Relaxed structures from a DFT study of CH3NC(CH2)NCH3 adsorbed on Si-terminated MnP-type RhSi(011) (axes b < a < c)

They can include metastable forms and reference structures, such as a clean host or a free molecule. Learned potentials proposed many of the starting structures, and made any amorphous part.

A slab (C4H8N2Rh48Si48), relaxed in rev-vdW-DF2 with the first 48 atoms held:
110
Lattice="13.2151 0 0 -5.5688 11.9845 0 0 0 25" pbc="T T F"
Si 12.645 1.027 6
Si 5.431 1.414 6
Si 7.949 4.023 6
Si 0.735 4.41 6
Si 3.253 7.019 6
Si 9.255 7.406 6
Si -1.443 10.016 6
Si 4.559 10.403 6
Rh 10.353 0.718 6.726
Rh 1.421 2.201 6.726
Rh 5.657 3.714 6.726
Rh 9.94 5.197 6.726
Rh 0.961 6.71 6.726
Rh 5.244 8.194 6.726
Rh -3.735 9.707 6.726
Rh 0.548 11.19 6.726
Rh 3.475 0.243 6.992
Rh 7.711 1.756 6.992
Rh -1.221 3.239 6.992
Rh 3.015 4.752 6.992
Rh 7.298 6.235 6.992
Rh -1.681 7.748 6.992
Rh 2.602 9.231 6.992
Rh 6.838 10.744 6.992
Si 3.701 2.543 7.718
Si 9.702 2.93 7.718
Si -0.995 5.539 7.718
Si 5.006 5.926 7.718
Si 7.524 8.535 7.718
Si 0.31 8.922 7.718
Si 2.828 11.531 7.718
Si -4.386 11.918 7.718
Si 0.161 2.173 8.795
Si 6.162 2.559 8.795
Si 8.68 5.169 8.795
Si 1.466 5.556 8.795
Si 3.984 8.165 8.795
Si -3.23 8.552 8.795
Si -0.712 11.161 8.795
Si 5.289 11.548 8.795
Rh 6.848 0.35 9.521
Rh 11.084 1.863 9.521
Rh 2.152 3.346 9.521
Rh 6.388 4.859 9.521
Rh -2.544 6.343 9.521
Rh 1.692 7.856 9.521
Rh 5.975 9.339 9.521
Rh -3.004 10.852 9.521
Rh 4.224 1.4 9.736
Rh 8.438 2.923 9.734
Rh -0.469 4.391 9.731
Rh 8.063 7.394 9.681
Rh -0.953 8.913 9.735
Rh 3.352 10.382 9.725
Rh 7.568 11.901 9.745
Rh 3.76 5.948 9.784
Si 5.778 7.101 10.432
Si 9.123 0.708 10.476
Si 1.931 1.079 10.487
Si 4.425 3.708 10.502
Si 10.452 4.076 10.47
Si -0.273 6.699 10.48
Si 8.24 9.686 10.513
Si 1.056 10.074 10.471
Si 9.446 6.457 11.648
Si 5.606 0.466 11.667
Si 11.709 0.757 11.674
Si 0.922 3.442 11.67
Si 6.963 3.799 11.711
Si 2.28 6.75 11.672
Si 4.771 9.409 11.662
Si -2.4 9.777 11.675
Rh 7.153 6.154 12.086
Rh -1.386 3.146 12.245
Rh 2.437 9.135 12.227
Rh 3.308 0.161 12.269
Rh 7.705 1.574 12.259
Rh 2.998 4.534 12.273
Rh -1.684 7.566 12.263
Rh 6.822 10.523 12.313
Rh 4.492 7.071 12.43
Rh 0.71 1.15 12.498
Rh 5.014 2.644 12.508
Rh 9.225 4.15 12.476
Rh 0.302 5.619 12.499
Rh 8.833 8.609 12.529
Rh -0.16 10.147 12.49
Rh 4.136 11.603 12.489
Si 9.933 1.935 13.026
Si -2 5.323 13.036
Si 0.536 7.936 13.044
Si 1.835 11.321 13.017
Si 2.705 2.336 13.08
Si -4.166 10.918 13.069
Si 5.223 4.965 13.243
Si 6.548 8.232 13.167
N 5.429 7.653 14.493
H 4.239 9.393 14.633
N 5.565 5.286 14.953
C 5.971 6.563 15.313
C 4.579 8.575 15.281
H 5.487 3.262 15.466
H 3.702 8.028 15.659
H 7.048 4.041 15.843
C 5.952 4.189 15.832
H 5.14 8.994 16.13
C 6.802 6.859 16.334
H 7.049 7.894 16.562
H 5.61 4.386 16.86
H 7.242 6.087 16.959

A slab (C4H8N2Rh48Si48), relaxed in rev-vdW-DF2 with the first 48 atoms held:
110
Lattice="13.2151 0 0 -5.5688 11.9845 0 0 0 25" pbc="T T F"
Si 12.645 1.027 6
Si 5.431 1.414 6
Si 7.949 4.023 6
Si 0.735 4.41 6
Si 3.253 7.019 6
Si 9.255 7.406 6
Si -1.443 10.016 6
Si 4.559 10.403 6
Rh 10.353 0.718 6.726
Rh 1.421 2.201 6.726
Rh 5.657 3.714 6.726
Rh 9.94 5.197 6.726
Rh 0.961 6.71 6.726
Rh 5.244 8.194 6.726
Rh -3.735 9.707 6.726
Rh 0.548 11.19 6.726
Rh 3.475 0.243 6.992
Rh 7.711 1.756 6.992
Rh -1.221 3.239 6.992
Rh 3.015 4.752 6.992
Rh 7.298 6.235 6.992
Rh -1.681 7.748 6.992
Rh 2.602 9.231 6.992
Rh 6.838 10.744 6.992
Si 3.701 2.543 7.718
Si 9.702 2.93 7.718
Si -0.995 5.539 7.718
Si 5.006 5.926 7.718
Si 7.524 8.535 7.718
Si 0.31 8.922 7.718
Si 2.828 11.531 7.718
Si -4.386 11.918 7.718
Si 0.161 2.173 8.795
Si 6.162 2.559 8.795
Si 8.68 5.169 8.795
Si 1.466 5.556 8.795
Si 3.984 8.165 8.795
Si -3.23 8.552 8.795
Si -0.712 11.161 8.795
Si 5.289 11.548 8.795
Rh 6.848 0.35 9.521
Rh 11.084 1.863 9.521
Rh 2.152 3.346 9.521
Rh 6.388 4.859 9.521
Rh -2.544 6.343 9.521
Rh 1.692 7.856 9.521
Rh 5.975 9.339 9.521
Rh -3.004 10.852 9.521
Rh 4.223 1.396 9.733
Rh 8.451 2.927 9.742
Rh 3.746 5.914 9.725
Rh 8.048 7.387 9.729
Rh 3.349 10.382 9.738
Rh 7.568 11.914 9.732
Rh -0.453 4.422 9.784
Rh -0.952 8.918 9.778
Si 9.126 0.71 10.49
Si 1.934 1.08 10.484
Si 4.435 3.702 10.478
Si 10.467 4.058 10.505
Si -0.261 6.734 10.482
Si 5.751 7.075 10.473
Si 8.247 9.707 10.461
Si 1.079 10.066 10.496
Si 9.463 6.432 11.63
Si 2.292 6.799 11.643
Si 5.634 0.471 11.67
Si 11.7 0.802 11.672
Si 0.917 3.423 11.672
Si 7.022 3.792 11.666
Si 4.732 9.452 11.666
Si -2.38 9.797 11.666
Rh 3.016 4.57 12.239
Rh 3.327 0.17 12.267
Rh 7.725 1.591 12.282
Rh -1.386 3.134 12.331
Rh 7.146 6.161 12.251
Rh -1.698 7.596 12.304
Rh 2.442 9.15 12.302
Rh 6.836 10.566 12.257
Rh 0.291 5.565 12.435
Rh 0.724 1.153 12.509
Rh 5.022 2.642 12.503
Rh 9.255 4.183 12.514
Rh 4.534 7.151 12.492
Rh 8.836 8.626 12.454
Rh -0.153 10.161 12.497
Rh 4.14 11.623 12.503
Si 5.249 4.947 13.028
Si 6.528 8.333 13.022
Si -4.152 10.929 13.036
Si 9.943 1.938 13.077
Si 2.724 2.342 13.051
Si 0.536 7.95 13.114
Si 1.841 11.332 13.064
Si -1.951 5.294 13.169
N -1.924 6.595 14.467
N 0.468 6.754 14.51
H 9.196 6.786 14.496
H 2.549 6.507 14.594
C -3.176 6.883 15.19
C 1.698 6.531 15.287
C -0.741 6.718 15.258
H -3.147 7.905 15.596
H 1.636 5.569 15.815
H 9.886 6.161 16.009
H 1.865 7.346 16.011
C -0.767 6.795 16.605
H -1.696 6.745 17.162
H 0.146 6.906 17.178

A slab (C4H8N2Rh48Si48), relaxed in rev-vdW-DF2 with the first 48 atoms held:
110
Lattice="13.2151 0 0 -5.5688 11.9845 0 0 0 25" pbc="T T F"
Si 12.645 1.027 6
Si 5.431 1.414 6
Si 7.949 4.023 6
Si 0.735 4.41 6
Si 3.253 7.019 6
Si 9.255 7.406 6
Si -1.443 10.016 6
Si 4.559 10.403 6
Rh 10.353 0.718 6.726
Rh 1.421 2.201 6.726
Rh 5.657 3.714 6.726
Rh 9.94 5.197 6.726
Rh 0.961 6.71 6.726
Rh 5.244 8.194 6.726
Rh -3.735 9.707 6.726
Rh 0.548 11.19 6.726
Rh 3.475 0.243 6.992
Rh 7.711 1.756 6.992
Rh -1.221 3.239 6.992
Rh 3.015 4.752 6.992
Rh 7.298 6.235 6.992
Rh -1.681 7.748 6.992
Rh 2.602 9.231 6.992
Rh 6.838 10.744 6.992
Si 3.701 2.543 7.718
Si 9.702 2.93 7.718
Si -0.995 5.539 7.718
Si 5.006 5.926 7.718
Si 7.524 8.535 7.718
Si 0.31 8.922 7.718
Si 2.828 11.531 7.718
Si -4.386 11.918 7.718
Si 0.161 2.173 8.795
Si 6.162 2.559 8.795
Si 8.68 5.169 8.795
Si 1.466 5.556 8.795
Si 3.984 8.165 8.795
Si -3.23 8.552 8.795
Si -0.712 11.161 8.795
Si 5.289 11.548 8.795
Rh 6.848 0.35 9.521
Rh 11.084 1.863 9.521
Rh 2.152 3.346 9.521
Rh 6.388 4.859 9.521
Rh -2.544 6.343 9.521
Rh 1.692 7.856 9.521
Rh 5.975 9.339 9.521
Rh -3.004 10.852 9.521
Rh 4.226 1.402 9.738
Rh 8.437 2.92 9.732
Rh -0.468 4.392 9.731
Rh 8.061 7.395 9.693
Rh -0.951 8.912 9.731
Rh 3.356 10.382 9.725
Rh 7.567 11.904 9.737
Rh 3.744 5.931 9.752
Si 5.765 7.1 10.43
Si 9.128 0.705 10.476
Si 1.93 1.085 10.486
Si 4.426 3.705 10.533
Si 10.45 4.073 10.467
Si -0.28 6.696 10.475
Si 8.238 9.695 10.49
Si 1.053 10.079 10.472
Si 9.428 6.443 11.641
Si 2.259 6.728 11.64
Si 5.611 0.488 11.674
Si 11.72 0.758 11.672
Si 0.942 3.446 11.674
Si 6.966 3.807 11.709
Si 4.794 9.386 11.707
Si -2.383 9.788 11.667
Rh 7.12 6.167 12.104
Rh -1.378 3.152 12.243
Rh -1.69 7.566 12.25
Rh 2.429 9.141 12.215
Rh 3.317 0.172 12.267
Rh 7.719 1.58 12.257
Rh 3.012 4.53 12.307
Rh 6.841 10.526 12.284
Rh 4.433 7.079 12.401
Rh 0.72 1.155 12.503
Rh 9.225 4.15 12.478
Rh 0.303 5.621 12.503
Rh 8.849 8.607 12.477
Rh -0.155 10.159 12.501
Rh 4.149 11.598 12.488
Rh 5.039 2.664 12.558
Si 9.946 1.933 13.023
Si -2.005 5.327 13.029
Si 0.519 7.942 13.024
Si 1.847 11.328 13.01
Si 2.714 2.337 13.095
Si -4.161 10.915 13.057
Si 5.266 5.003 13.282
Si 6.606 8.225 13.262
C 3.832 7.306 14.668
H 3.53 8.35 14.756
H 3.056 6.562 14.855
C 5.167 6.976 14.94
N 5.566 5.644 14.951
N 6.167 7.98 14.996
H 7.682 5.71 15.304
H 5.047 9.757 15.527
H 6.853 4.17 15.671
C 6.76 5.265 15.713
C 5.916 9.153 15.845
H 6.802 9.802 15.803
H 6.65 5.567 16.765
H 5.764 8.83 16.886

A slab (C4H8N2Rh48Si48), relaxed in rev-vdW-DF2 with the first 48 atoms held:
110
Lattice="13.2151 0 0 -5.5688 11.9845 0 0 0 25" pbc="T T F"
Si 12.645 1.027 6
Si 5.431 1.414 6
Si 7.949 4.023 6
Si 0.735 4.41 6
Si 3.253 7.019 6
Si 9.255 7.406 6
Si -1.443 10.016 6
Si 4.559 10.403 6
Rh 10.353 0.718 6.726
Rh 1.421 2.201 6.726
Rh 5.657 3.714 6.726
Rh 9.94 5.197 6.726
Rh 0.961 6.71 6.726
Rh 5.244 8.194 6.726
Rh -3.735 9.707 6.726
Rh 0.548 11.19 6.726
Rh 3.475 0.243 6.992
Rh 7.711 1.756 6.992
Rh -1.221 3.239 6.992
Rh 3.015 4.752 6.992
Rh 7.298 6.235 6.992
Rh -1.681 7.748 6.992
Rh 2.602 9.231 6.992
Rh 6.838 10.744 6.992
Si 3.701 2.543 7.718
Si 9.702 2.93 7.718
Si -0.995 5.539 7.718
Si 5.006 5.926 7.718
Si 7.524 8.535 7.718
Si 0.31 8.922 7.718
Si 2.828 11.531 7.718
Si -4.386 11.918 7.718
Si 0.161 2.173 8.795
Si 6.162 2.559 8.795
Si 8.68 5.169 8.795
Si 1.466 5.556 8.795
Si 3.984 8.165 8.795
Si -3.23 8.552 8.795
Si -0.712 11.161 8.795
Si 5.289 11.548 8.795
Rh 6.848 0.35 9.521
Rh 11.084 1.863 9.521
Rh 2.152 3.346 9.521
Rh 6.388 4.859 9.521
Rh -2.544 6.343 9.521
Rh 1.692 7.856 9.521
Rh 5.975 9.339 9.521
Rh -3.004 10.852 9.521
Rh 4.229 1.394 9.725
Rh 8.44 2.916 9.736
Rh -0.47 4.398 9.738
Rh 3.741 5.916 9.732
Rh 8.051 7.388 9.731
Rh 3.365 10.391 9.693
Rh 7.568 11.909 9.731
Rh -0.952 8.928 9.752
Si 1.069 10.096 10.429
Si 9.111 0.706 10.49
Si 1.926 1.091 10.472
Si 4.432 3.701 10.476
Si 10.449 4.081 10.486
Si -0.27 6.701 10.534
Si 5.754 7.069 10.467
Si 8.239 9.692 10.474
Si 4.732 9.439 11.641
Si -2.438 9.724 11.639
Si 5.667 0.398 11.707
Si 11.705 0.8 11.667
Si 0.915 3.485 11.674
Si 7.024 3.755 11.672
Si 9.462 6.443 11.674
Si 2.27 6.804 11.709
Rh 2.424 9.165 12.104
Rh 3.302 0.153 12.215
Rh 7.141 6.148 12.243
Rh 6.829 10.562 12.25
Rh 7.714 1.538 12.284
Rh -1.379 3.17 12.267
Rh 3.023 4.577 12.257
Rh -1.684 7.527 12.308
Rh -0.265 10.076 12.399
Rh 0.717 1.172 12.501
Rh 5.022 2.61 12.489
Rh 9.239 4.152 12.504
Rh 4.529 7.147 12.478
Rh 8.822 8.617 12.504
Rh 4.153 11.604 12.478
Rh 0.344 5.661 12.56
Si 2.72 2.341 13.01
Si 5.251 4.929 13.023
Si 6.514 8.323 13.029
Si -4.177 10.938 13.024
Si 9.927 1.927 13.057
Si -1.981 5.334 13.095
Si 0.57 8.001 13.284
Si 1.91 11.223 13.261
C -0.871 10.304 14.663
H -1.178 11.346 14.752
H -1.644 9.557 14.85
C 0.466 9.98 14.936
N 0.87 8.65 14.951
N 1.461 10.987 14.996
H 2.99 8.699 15.288
H 5.906 0.797 15.458
H 2.143 7.18 15.7
C 2.065 8.277 15.714
C 6.755 0.189 15.821
H 7.648 0.828 15.81
H 1.966 8.609 16.758
H 0.984 11.863 16.857

A slab (C4H8N2Rh48Si48), relaxed in rev-vdW-DF2 with the first 48 atoms held:
110
Lattice="13.2151 0 0 -5.5688 11.9845 0 0 0 25" pbc="T T F"
Si 12.645 1.027 6
Si 5.431 1.414 6
Si 7.949 4.023 6
Si 0.735 4.41 6
Si 3.253 7.019 6
Si 9.255 7.406 6
Si -1.443 10.016 6
Si 4.559 10.403 6
Rh 10.353 0.718 6.726
Rh 1.421 2.201 6.726
Rh 5.657 3.714 6.726
Rh 9.94 5.197 6.726
Rh 0.961 6.71 6.726
Rh 5.244 8.194 6.726
Rh -3.735 9.707 6.726
Rh 0.548 11.19 6.726
Rh 3.475 0.243 6.992
Rh 7.711 1.756 6.992
Rh -1.221 3.239 6.992
Rh 3.015 4.752 6.992
Rh 7.298 6.235 6.992
Rh -1.681 7.748 6.992
Rh 2.602 9.231 6.992
Rh 6.838 10.744 6.992
Si 3.701 2.543 7.718
Si 9.702 2.93 7.718
Si -0.995 5.539 7.718
Si 5.006 5.926 7.718
Si 7.524 8.535 7.718
Si 0.31 8.922 7.718
Si 2.828 11.531 7.718
Si -4.386 11.918 7.718
Si 0.161 2.173 8.795
Si 6.162 2.559 8.795
Si 8.68 5.169 8.795
Si 1.466 5.556 8.795
Si 3.984 8.165 8.795
Si -3.23 8.552 8.795
Si -0.712 11.161 8.795
Si 5.289 11.548 8.795
Rh 6.848 0.35 9.521
Rh 11.084 1.863 9.521
Rh 2.152 3.346 9.521
Rh 6.388 4.859 9.521
Rh -2.544 6.343 9.521
Rh 1.692 7.856 9.521
Rh 5.975 9.339 9.521
Rh -3.004 10.852 9.521
Rh 4.226 1.403 9.738
Rh 8.438 2.92 9.732
Rh -0.468 4.391 9.73
Rh 8.057 7.392 9.693
Rh -0.952 8.912 9.73
Rh 3.355 10.384 9.724
Rh 7.568 11.905 9.734
Rh 3.747 5.934 9.756
Si 5.762 7.096 10.442
Si 9.128 0.706 10.473
Si 1.928 1.084 10.489
Si 4.431 3.708 10.525
Si 10.451 4.074 10.467
Si -0.275 6.697 10.475
Si 8.237 9.691 10.492
Si 1.054 10.078 10.469
Si 9.426 6.447 11.644
Si 5.607 0.479 11.671
Si 11.721 0.762 11.67
Si 0.942 3.45 11.673
Si 6.97 3.797 11.7
Si 2.283 6.741 11.654
Si 4.788 9.393 11.701
Si -2.395 9.783 11.671
Rh 7.128 6.146 12.106
Rh -1.377 3.153 12.242
Rh -1.692 7.564 12.249
Rh 2.432 9.143 12.215
Rh 3.312 0.169 12.267
Rh 7.716 1.575 12.253
Rh 3.019 4.54 12.284
Rh 6.837 10.534 12.274
Rh 4.479 7.102 12.449
Rh 0.721 1.163 12.508
Rh 5.034 2.652 12.544
Rh 9.228 4.148 12.477
Rh 0.309 5.624 12.501
Rh 8.83 8.606 12.49
Rh -0.16 10.155 12.493
Rh 4.145 11.6 12.482
Si 9.944 1.933 13.02
Si -2 5.327 13.027
Si 0.523 7.942 13.02
Si 1.844 11.325 13.012
Si 2.717 2.346 13.093
Si -4.169 10.915 13.059
Si 5.297 4.966 13.299
Si 6.565 8.223 13.254
C 3.838 7.383 14.735
H 2.979 6.713 14.793
C 5.117 6.87 14.928
N 6.225 7.739 14.934
H 3.662 8.444 14.913
N 5.362 5.459 15.013
H 8.153 8.125 15.644
H 7.675 6.407 15.751
C 7.317 7.444 15.862
H 5.016 3.657 16.009
H 3.594 4.734 16.015
C 4.697 4.707 16.08
H 6.994 7.607 16.903
H 5.001 5.097 17.064
